Relaxed crystal structures

Cs2TlInS4 (C2), relaxed in HSE06:
{"group": "C2", "cell": {"a": 9.098, "b": 11.522, "c": 6.711, "beta": 121.71}, "sites": [["In", "2a", 0, 0, 0], ["Tl", "2b", 0, 0.0284, 0.5], ["Cs", "2a", 0, 0.3802, 0], ["Cs", "2b", 0, 0.6494, 0.5], ["S", "4c", 0.1802, 0.1202, 0.8995], ["S", "4c", 0.1794, 0.9057, 0.3855]]}

Cs2TlInS4 (I-4), relaxed in HSE06:
{"group": "I-4", "cell": {"a": 7.641, "c": 9.168}, "sites": [["In", "2a", 0, 0, 0], ["Tl", "2c", 0, 0.5, 0.25], ["Cs", "2b", 0, 0, 0.5], ["Cs", "2d", 0, 0.5, 0.75], ["S", "8g", 0.1505, 0.2455, 0.1234]]}

Li5In2VS8 (P-42m), relaxed in HSE06:
{"group": "P-42m", "cell": {"a": 5.568, "c": 11.163}, "sites": [["V", "1a", 0, 0, 0], ["Li", "1d", 0.5, 0.5, 0], ["Li", "4m", 0, 0.5, 0.2394], ["In", "1c", 0, 0, 0.5], ["In", "1b", 0.5, 0.5, 0.5], ["S", "4n", 0.2233, 0.2233, 0.1092], ["S", "4n", 0.251, 0.251, 0.6336]]}

Na4MgIn2TiS8 (C2/m), relaxed in HSE06:
{"group": "C2/m", "cell": {"a": 13.008, "b": 7.486, "c": 6.938, "beta": 108.44}, "sites": [["Ti", "2a", 0, 0, 0], ["Mg", "2b", 0, 0.5, 0], ["In", "4e", 0.25, 0.25, 0], ["Na", "4h", 0, 0.2548, 0.5], ["Na", "4i", 0.2512, 0, 0.5022], ["S", "4i", 0.8797, 0, 0.2163], ["S", "4i", 0.368, 0, 0.2129], ["S", "8j", 0.1133, 0.2363, 0.2129]]}

Na4MgIn2TiSe2S6 (C2/m), relaxed in HSE06:
{"group": "C2/m", "cell": {"a": 13.162, "b": 7.584, "c": 7.022, "beta": 108.16}, "sites": [["Ti", "2a", 0, 0, 0], ["Mg", "2b", 0, 0.5, 0], ["In", "4e", 0.25, 0.25, 0], ["Na", "4h", 0, 0.2391, 0.5], ["Na", "4i", 0.2475, 0, 0.51], ["S", "4i", 0.8785, 0, 0.2121], ["Se", "4i", 0.3699, 0, 0.2265], ["S", "8j", 0.1118, 0.2348, 0.2087]]}

Na9In6VS16 (P2), relaxed in HSE06:
{"group": "P2", "cell": {"a": 13.005, "b": 9.785, "c": 6.51, "beta": 85.26}, "sites": [["V", "1a", 0, 0.9845, 0], ["Na", "1b", 0, 0.3171, 0.5], ["Na", "1a", 0, 0.4798, 0], ["Na", "1b", 0, 0.7703, 0.5], ["In", "1c", 0.5, -0.0026, 0], ["In", "1d", 0.5, 0.25, 0.5], ["Na", "1c", 0.5, 0.5216, 0], ["Na", "1d", 0.5, 0.8279, 0.5], ["In", "2e", 0.2582, 0.5025, 0.5352], ["In", "2e", 0.2503, 0.7476, 0.0319], ["Na", "2e", 0.2159, 0.0752, 0.5558], ["Na", "2e", 0.2612, 0.2398, 0.0302], ["S", "2e", 0.0749, 0.0978, 0.215], ["S", "2e", 0.3966, 0.1052, 0.7464], ["S", "2e", 0.1161, 0.8608, 0.8209], ["S", "2e", 0.3537, 0.9031, 0.2252], ["S", "2e", 0.3628, 0.6499, 0.749], ["S", "2e", 0.145, 0.6065, 0.2803], ["S", "2e", 0.3816, 0.3753, 0.2948], ["S", "2e", 0.1497, 0.3461, 0.7385]]}

Na8MgIn6TiS16 (R-3m), relaxed in HSE06:
{"group": "R-3m", "cell": {"a": 7.581, "c": 39.923}, "sites": [["Ti", "3a", 0, 0, 0], ["In", "9e", 0.5, 0, 0], ["Mg", "3b", 0, 0, 0.5], ["In", "9d", 0.5, 0, 0.5], ["Na", "6c", 0, 0, 0.2452], ["Na", "18h", 0.4991, 0.5009, 0.246], ["S", "6c", 0, 0, 0.1298], ["S", "18h", 0.4999, 0.5001, 0.1303], ["S", "6c", 0, 0, 0.3681], ["S", "18h", 0.5105, 0.4895, 0.3685]]}

Na8MgIn6TiS16 (P2/m), relaxed in HSE06:
{"group": "P2/m", "cell": {"a": 6.541, "b": 15.191, "c": 6.986, "beta": 107.98}, "sites": [["Ti", "1a", 0, 0, 0], ["Mg", "1b", 0, 0.5, 0], ["In", "2i", 0, 0.2553, 0], ["In", "2j", 0.5, 0.1265, 0], ["In", "2j", 0.5, 0.3793, 0], ["Na", "2k", 0, 0.1261, 0.5], ["Na", "2k", 0, 0.3785, 0.5], ["Na", "1g", 0.5, 0, 0.5], ["Na", "1h", 0.5, 0.5, 0.5], ["Na", "2l", 0.5, 0.253, 0.5], ["S", "2m", 0.7526, 0, 0.2087], ["S", "4o", 0.7392, 0.2465, 0.218], ["S", "2n", 0.7423, 0.5, 0.2199], ["S", "4o", 0.2254, 0.1152, 0.2112], ["S", "4o", 0.2422, 0.3725, 0.2199]]}

Na8CaIn6TiS16 (P2/m), relaxed in HSE06:
{"group": "P2/m", "cell": {"a": 6.592, "b": 15.321, "c": 7.013, "beta": 108.22}, "sites": [["Ti", "1a", 0, 0, 0], ["Ca", "1b", 0, 0.5, 0], ["In", "2i", 0, 0.2519, 0], ["In", "2j", 0.5, 0.1255, 0], ["In", "2j", 0.5, 0.3766, 0], ["Na", "2k", 0, 0.1251, 0.5], ["Na", "2k", 0, 0.3767, 0.5], ["Na", "1g", 0.5, 0, 0.5], ["Na", "1h", 0.5, 0.5, 0.5], ["Na", "2l", 0.5, 0.2462, 0.5], ["S", "2m", 0.7522, 0, 0.2076], ["S", "4o", 0.7407, 0.2447, 0.2167], ["S", "2n", 0.7252, 0.5, 0.2288], ["S", "4o", 0.2254, 0.1135, 0.2107], ["S", "4o", 0.2509, 0.364, 0.2257]]}

Na8CdIn6TiS16 (P2/m), relaxed in HSE06:
{"group": "P2/m", "cell": {"a": 6.568, "b": 15.265, "c": 6.991, "beta": 108.07}, "sites": [["Ti", "1a", 0, 0, 0], ["Cd", "1b", 0, 0.5, 0], ["In", "2i", 0, 0.2533, 0], ["In", "2j", 0.5, 0.126, 0], ["In", "2j", 0.5, 0.3776, 0], ["Na", "2k", 0, 0.1255, 0.5], ["Na", "2k", 0, 0.3779, 0.5], ["Na", "1g", 0.5, 0, 0.5], ["Na", "1h", 0.5, 0.5, 0.5], ["Na", "2l", 0.5, 0.2487, 0.5], ["S", "2m", 0.7523, 0, 0.2082], ["S", "4o", 0.7402, 0.2453, 0.218], ["S", "2n", 0.734, 0.5, 0.2231], ["S", "4o", 0.2254, 0.1143, 0.211], ["S", "4o", 0.2474, 0.3677, 0.2226]]}

Na10CaIn8TiS20 (P2/m), relaxed in HSE06:
{"group": "P2/m", "cell": {"a": 6.594, "b": 19.172, "c": 7.011, "beta": 108.12}, "sites": [["Ti", "1a", 0, 0, 0], ["Ca", "1e", 0.5, 0.5, 0], ["In", "2j", 0.5, 0.0998, 0], ["In", "2i", 0, 0.2013, 0], ["In", "2j", 0.5, 0.3011, 0], ["In", "2i", 0, 0.4016, 0], ["Na", "1g", 0.5, 0, 0.5], ["Na", "2k", 0, 0.0996, 0.5], ["Na", "2l", 0.5, 0.1996, 0.5], ["Na", "2k", 0, 0.2985, 0.5], ["Na", "2l", 0.5, 0.4011, 0.5], ["Na", "1f", 0, 0.5, 0.5], ["S", "2m", 0.7522, 0, 0.207], ["S", "4o", 0.2245, 0.0911, 0.2113], ["S", "4o", 0.7389, 0.1942, 0.2162], ["S", "4o", 0.2437, 0.2948, 0.2196], ["S", "4o", 0.7516, 0.3916, 0.2235], ["S", "2n", 0.2258, 0.5, 0.2297]]}

Na10CaIn8TiS20 (P2), relaxed in HSE06:
{"group": "P2", "cell": {"a": 6.598, "b": 19.129, "c": 6.999, "beta": 108.25}, "sites": [["Ti", "1a", 0, 0.0044, 0], ["Ca", "1c", 0.5, 0.0988, 0], ["In", "1a", 0, 0.2026, 0], ["In", "1c", 0.5, 0.3, 0], ["In", "1a", 0, 0.4012, 0], ["In", "1c", 0.5, 0.5007, 0], ["In", "1a", 0, 0.6011, 0], ["In", "1c", 0.5, 0.7002, 0], ["In", "1a", 0, 0.8013, 0], ["In", "1c", 0.5, 0.8996, 0], ["Na", "1d", 0.5, -0.0023, 0.5], ["Na", "1b", 0, 0.0996, 0.5], ["Na", "1d", 0.5, 0.1999, 0.5], ["Na", "1b", 0, 0.302, 0.5], ["Na", "1d", 0.5, 0.4013, 0.5], ["Na", "1b", 0, 0.5008, 0.5], ["Na", "1d", 0.5, 0.6013, 0.5], ["Na", "1b", 0, 0.6999, 0.5], ["Na", "1d", 0.5, 0.8024, 0.5], ["Na", "1b", 0, 0.8977, 0.5], ["S", "2e", 0.7687, 0.9935, 0.2121], ["S", "2e", 0.2149, 0.0913, 0.2192], ["S", "2e", 0.7526, 0.2046, 0.2234], ["S", "2e", 0.2443, 0.3006, 0.2199], ["S", "2e", 0.7406, 0.4019, 0.2166], ["S", "2e", 0.2397, 0.5015, 0.2191], ["S", "2e", 0.7396, 0.6011, 0.2177], ["S", "2e", 0.2393, 0.702, 0.219], ["S", "2e", 0.7389, 0.7998, 0.218], ["S", "2e", 0.2333, 0.9051, 0.2099]]}
